Relaxed surfaces of CsRbIr2Ta2O12 (Imm2)

Miller indices refer to the conventional cell with roughly a = 7.4 Å, b = 7.2 Å, c = 10.4 Å. A slab's termination, or an adsorbate's site, needn't be the most stable one. Unless it was free, the lattice is the bulk crystal's, which may come from another functional.

A (101) slab (4 Cs, 8 Ir, 48 O, 4 Rb and 8 Ta atoms), relaxed in r2SCAN with the first 24 atoms held:
72
Lattice="7.309 0 0 -0.211 12.5352 0 0 0 28.3514" pbc="T T F"
Ir 0.887 1.554 12.288
Ir 2.673 4.703 12.286
Ta 6.361 4.676 12.283
Ir 4.436 7.821 12.288
Ta 2.601 10.944 12.283
Ir 6.222 10.971 12.286
O 2.236 0.301 12.668
O 6.821 0.275 12.69
O 4.444 4.197 12.667
O 3.061 6.543 12.69
O 5.785 6.568 12.668
O 0.684 10.464 12.667
O 0.836 2.036 14.158
O 2.233 4.504 14.158
O 6.753 4.455 14.193
O 4.385 8.304 14.158
O 2.993 10.723 14.193
O 5.782 10.772 14.158
Cs 4.572 1.546 14.523
Cs 0.812 7.814 14.523
Ta 0.884 3.639 15.249
Ta 4.433 9.906 15.249
Rb 4.592 5.671 15.953
Rb 0.832 11.939 15.953
O 4.404 5.785 7.82
O 0.643 12.051 7.82
Cs 0.844 3.656 8.729
Cs 4.393 9.924 8.728
Ta 4.451 5.755 9.588
Ta 0.691 12.022 9.588
O 0.903 1.226 10.274
O 2.96 4.857 10.271
O 5.981 4.891 10.265
O 4.453 7.494 10.274
O 6.509 11.124 10.271
O 2.221 11.158 10.265
Rb 4.48 1.6 10.844
Rb 0.72 7.869 10.842
O 2.2 2.891 11.793
O 5.749 9.159 11.793
O 6.754 2.82 11.912
O 0.845 5.293 11.915
O 2.994 9.088 11.912
O 4.394 11.56 11.916
O 2.474 2.715 16.2
O 6.023 8.983 16.2
O 6.967 2.755 16.464
O 1.021 5.133 16.476
O 3.206 9.022 16.464
O 4.57 11.4 16.476
O 6.12 0.655 17.808
O 2.36 6.923 17.808
O 3.389 0.648 18.021
Ta 2.878 2.496 17.975
O 4.732 3.016 17.987
O 6.938 6.916 18.021
Ta 6.427 8.764 17.975
O 0.972 9.284 17.987
Ir 6.557 2.455 18.373
Ir 1.038 5.613 18.393
Ir 2.797 8.722 18.373
Ir 4.587 11.881 18.393
O 1.087 1.998 18.603
O 2.393 4.277 18.625
O 4.636 8.266 18.603
O 5.941 10.544 18.625
O 6.982 4.32 18.654
O 3.221 10.587 18.654
O 6.153 2.108 20.049
O 2.393 8.376 20.049
O 1.168 6.155 20.058
O 4.717 12.423 20.058

A (010) slab (6 Cs, 12 Ir, 72 O, 6 Rb and 12 Ta atoms), relaxed in r2SCAN:
108
Lattice="7.3614 0 0 0 20.7476 0 0 0 27.9496" pbc="T T F"
O 1.35 1.097 8.102
O 6.011 1.097 8.102
O 1.35 11.471 8.101
O 6.011 11.471 8.101
Ir 0 0.114 8.65
Ir 0 10.488 8.65
O 1.278 9.077 9.038
O 6.084 9.077 9.038
O 1.278 19.451 9.038
O 6.084 19.451 9.038
O 3.681 8.061 10.053
O 3.681 18.436 10.053
O 0 7.066 10.275
O 0 17.44 10.275
O 0 0.894 10.413
O 3.681 4.533 10.399
O 0 11.268 10.413
O 3.681 14.906 10.399
Rb 3.681 1.49 10.483
Ta 1.775 7.904 10.501
Ta 5.587 7.904 10.501
Rb 3.681 11.865 10.483
Ta 1.775 18.278 10.501
Ta 5.587 18.278 10.501
Cs 0 3.971 10.562
Cs 0 14.345 10.561
O 2.279 6.439 11.672
O 5.082 6.439 11.672
O 2.279 16.813 11.672
O 5.082 16.813 11.672
O 1.438 9.137 11.805
O 5.924 9.137 11.805
O 1.438 19.511 11.805
O 5.924 19.511 11.805
Ir 3.681 5.17 12.096
Ir 3.681 15.544 12.096
Ir 0 0.12 12.211
Ir 0 10.494 12.211
O 1.406 1.322 12.53
O 5.956 1.322 12.53
O 1.406 11.696 12.53
O 5.956 11.696 12.53
O 2.317 3.9 12.585
O 5.044 3.9 12.585
O 2.317 14.274 12.585
O 5.044 14.274 12.585
O 3.681 1.885 13.982
Ta 1.881 2.646 13.98
Ta 5.481 2.646 13.98
O 0 3.2 13.978
O 3.681 5.85 13.982
Rb 0 6.263 13.983
Cs 3.681 9.017 13.983
O 0 9.814 13.981
O 3.681 12.258 13.982
Ta 1.881 13.019 13.979
Ta 5.481 13.019 13.979
O 0 13.574 13.978
O 3.681 16.224 13.982
Rb 0 16.637 13.983
Cs 3.681 19.392 13.983
O 0 20.188 13.98
O 1.408 1.322 15.432
O 5.953 1.322 15.432
O 2.313 3.903 15.373
O 5.049 3.903 15.373
O 1.408 11.696 15.432
O 5.953 11.696 15.432
O 2.313 14.277 15.373
O 5.049 14.277 15.373
Ir 0 0.122 15.75
Ir 0 10.496 15.75
Ir 3.681 5.164 15.867
Ir 3.681 15.537 15.867
O 1.436 9.137 16.155
O 5.925 9.137 16.155
O 1.436 19.51 16.155
O 5.925 19.51 16.155
O 2.284 6.44 16.297
O 5.078 6.44 16.297
O 2.284 16.813 16.297
O 5.078 16.813 16.297
Cs 0 3.974 17.407
Cs 0 14.347 17.407
O 0 0.898 17.547
Rb 3.681 1.472 17.486
Ta 1.775 7.906 17.461
Ta 5.586 7.906 17.461
O 0 11.272 17.547
Rb 3.681 11.845 17.487
Ta 1.775 18.28 17.461
Ta 5.586 18.28 17.461
O 3.681 4.521 17.562
O 3.681 14.895 17.562
O 0 7.07 17.693
O 0 17.443 17.692
O 3.681 8.07 17.911
O 3.681 18.443 17.911
O 1.279 9.088 18.92
O 6.083 9.088 18.92
O 1.279 19.461 18.92
O 6.083 19.461 18.92
Ir 0 0.121 19.311
Ir 0 10.495 19.311
O 1.35 1.106 19.86
O 6.012 1.106 19.86
O 1.35 11.48 19.86
O 6.012 11.48 19.86

A (101) slab (4 Cs, 8 Ir, 48 O, 4 Rb and 8 Ta atoms), relaxed in r2SCAN with the first 28 atoms held:
72
Lattice="7.309 0 0 -0.211 12.5352 0 0 0 26.9288" pbc="T T F"
Ta 0.884 3.639 11.509
Ta 4.433 9.906 11.509
Rb 4.592 5.671 12.214
Rb 0.832 11.939 12.214
O 2.246 2.87 12.683
O 6.794 2.866 12.734
O 0.827 5.237 12.735
O 3.034 9.133 12.734
O 5.795 9.138 12.683
O 4.376 11.505 12.735
O 3.172 0.714 14.201
O 5.926 0.783 14.193
O 4.569 3.181 14.201
O 6.721 6.981 14.201
O 2.166 7.05 14.193
O 0.809 9.449 14.201
Ta 2.759 2.577 14.546
Ta 6.308 8.844 14.546
Ir 6.38 2.604 14.55
Ir 0.834 5.722 14.552
Ir 2.62 8.871 14.55
Ir 4.383 11.99 14.552
O 0.842 2.098 14.931
O 2.183 4.469 14.931
O 4.391 8.365 14.931
O 5.732 10.737 14.931
O 6.768 4.444 14.954
O 3.008 10.711 14.954
O 6.624 2.926 8.144
O 2.021 3.012 8.089
O 2.864 9.194 8.144
O 5.57 9.28 8.089
O 0.643 5.36 8.163
O 4.192 11.628 8.163
O 6.725 0.322 8.413
O 2.965 6.59 8.413
Ir 0.764 1.662 8.473
Ir 2.49 4.769 8.481
Ir 4.313 7.929 8.473
Ir 6.039 11.037 8.481
O 2.107 0.333 8.563
O 5.656 6.601 8.563
O 4.357 4.31 8.68
Ta 6.252 4.706 8.739
O 0.598 10.578 8.68
Ta 2.492 10.974 8.739
O 0.73 2.05 10.348
O 4.279 8.317 10.348
O 2.157 4.582 10.362
O 5.706 10.85 10.362
O 6.601 4.514 10.542
O 2.841 10.781 10.542
Cs 4.58 1.544 10.662
Cs 0.82 7.812 10.662
O 5.95 2.333 16.346
O 0.709 6.255 16.298
O 2.19 8.601 16.346
O 4.258 12.523 16.298
O 3.114 2.398 16.456
O 6.663 8.666 16.456
Cs 4.443 5.789 16.834
Cs 0.683 12.057 16.834
Ta 4.499 1.755 17.687
Ta 0.739 8.022 17.687
O 5.638 0.276 18.341
Rb 0.361 4.053 18.287
O 1.878 6.543 18.341
Rb 3.911 10.32 18.287
O 3.321 0.616 18.722
O 4.894 3.181 18.699
O 6.87 6.884 18.722
O 1.134 9.449 18.699

A (011) slab (2 Cs, 4 Ir, 24 O, 2 Rb and 4 Ta atoms, net moment 1.2 μB), relaxed in r2SCAN with the first 14 atoms held:
36
Lattice="7.309 0 0 -3.6019 6.3599 0 0 0 26.7727" pbc="T T F"
O 0.462 1.29 11.885
O 5.01 1.34 11.872
O 2.812 5.322 11.885
Ta -0.937 2.701 12.21
Ir -2.726 5.849 12.237
Ta 0.895 5.844 12.21
O 0.503 3.967 12.632
O 2.687 0.01 12.666
O 5.023 4.017 12.666
O -0.88 2.072 14.123
O -3.114 6.076 14.106
O 1.471 6.105 14.123
Rb 2.664 2.707 14.361
Ir 6.422 0.517 15.181
O 0.383 4.037 8.176
O 2.737 0.016 8.347
O 5.042 3.971 8.347
Rb 6.328 0.572 9.081
Ir -0.923 4.798 9.12
Cs 2.642 2.72 10.151
O -0.831 3.218 10.368
O 0.497 5.497 10.368
O -2.259 5.577 10.423
Cs -0.843 4.751 15.924
O 0.641 1.321 16.266
O 5.005 1.343 16.253
O 2.873 5.15 16.266
O 2.889 1.005 18.044
O 4.256 3.351 18.044
Ta 1.008 1.479 18.053
Ir 4.755 1.489 18.112
Ta 2.916 4.754 18.053
O 1.607 3.324 18.351
O -0.796 2.044 18.574
O 1.536 6.046 18.574
O -3.085 6.059 18.686
